Relaxed structures: Zn0.3125Cd0.6875Se/Zn0.25Mg0.75Se on Zn0.375Cd0.625Se(001)

Each layer is strained to the substrate's lattice, and an alloy is one quasirandom cell.

A superlattice of the two layers (Cd15Mg17Se48Zn16), relaxed in r2SCAN:
96
Lattice="8.4004 0 0 0 8.4004 0 0 0 35.2868" pbc="T T T"
Cd 4.218 4.192 0.623
Zn 0.002 0.019 0.678
Zn 4.201 0.027 0.663
Zn 0.003 4.179 0.679
Se 2.108 0.001 1.98
Se 6.297 0.094 2.045
Se 6.406 4.103 2.132
Se 2.01 4.207 2.061
Cd 2.097 2.08 3.606
Zn 6.325 2.077 3.561
Cd 2.09 6.329 3.609
Cd 6.317 6.323 3.606
Se 4.326 2.1 5.035
Se 8.29 2.086 5.06
Se 0.013 6.297 5.218
Se 4.193 6.298 5.193
Cd 0.014 0.045 6.734
Cd 4.185 0.052 6.727
Cd 0.014 4.138 6.743
Cd 4.187 4.145 6.734
Se 6.304 0.003 8.289
Se 6.299 4.199 8.313
Se 2.092 0.116 8.37
Se 2.102 4.075 8.395
Zn 2.078 2.08 9.867
Cd 6.325 2.089 9.888
Cd 2.076 6.308 9.871
Cd 6.33 6.315 9.883
Se 4.09 2.007 11.299
Se 0.11 2.108 11.385
Se 4.21 6.406 11.439
Se 8.393 6.292 11.526
Zn 0.003 0.047 12.785
Zn 4.202 0.054 12.791
Zn 0.006 4.153 12.816
Cd 4.219 4.159 12.838
Se 2.1 0.019 14.101
Se 6.307 0.138 14.157
Se 1.986 4.195 14.243
Se 6.435 4.078 14.302
Zn 6.346 2.06 15.741
Cd 2.063 6.358 15.737
Cd 6.342 6.356 15.693
Cd 2.07 2.057 15.778
Se 4.32 2.096 17.179
Se 8.294 2.011 17.287
Se 4.208 6.307 17.265
Se 8.396 6.379 17.373
Mg 4.201 0.021 18.691
Mg 4.201 4.183 18.686
Mg 8.395 4.178 18.71
Zn 8.394 0.01 18.76
Se 6.337 8.398 20.124
Se 2.05 0.018 20.161
Se 2.102 4.189 20.192
Se 6.292 4.204 20.151
Zn 2.08 6.31 21.549
Zn 2.08 2.097 21.563
Mg 6.304 2.096 21.578
Mg 6.304 6.305 21.595
Se 0.058 2.102 22.982
Se 4.129 2.095 22.962
Se 0.072 6.3 22.998
Se 4.115 6.305 22.98
Mg 0.04 0.013 24.465
Mg 4.155 0.013 24.458
Mg 0.039 4.188 24.471
Mg 4.152 4.186 24.463
Se 6.299 4.201 25.902
Se 6.296 8.398 25.885
Se 2.1 0.053 25.988
Se 2.093 4.14 26.005
Zn 2.089 2.084 27.402
Mg 6.302 2.089 27.384
Mg 2.097 6.307 27.407
Mg 6.305 6.31 27.39
Se 0.063 2.052 28.833
Se 4.134 2.104 28.803
Se 0.007 6.341 28.879
Se 4.196 6.294 28.853
Zn 0.044 0.006 30.249
Mg 4.158 0.009 30.292
Mg 0.043 4.189 30.306
Mg 4.156 4.19 30.315
Se 6.378 0.012 31.604
Se 6.304 4.194 31.707
Se 2.012 8.392 31.758
Se 2.093 4.208 31.862
Mg 6.343 2.068 33.115
Mg 6.341 6.338 33.109
Zn 2.054 2.067 33.155
Zn 2.051 6.335 33.198
Se 4.153 1.976 34.457
Se 4.169 6.434 34.489
Se 0.048 2.097 34.598
Se 0.024 6.304 34.63
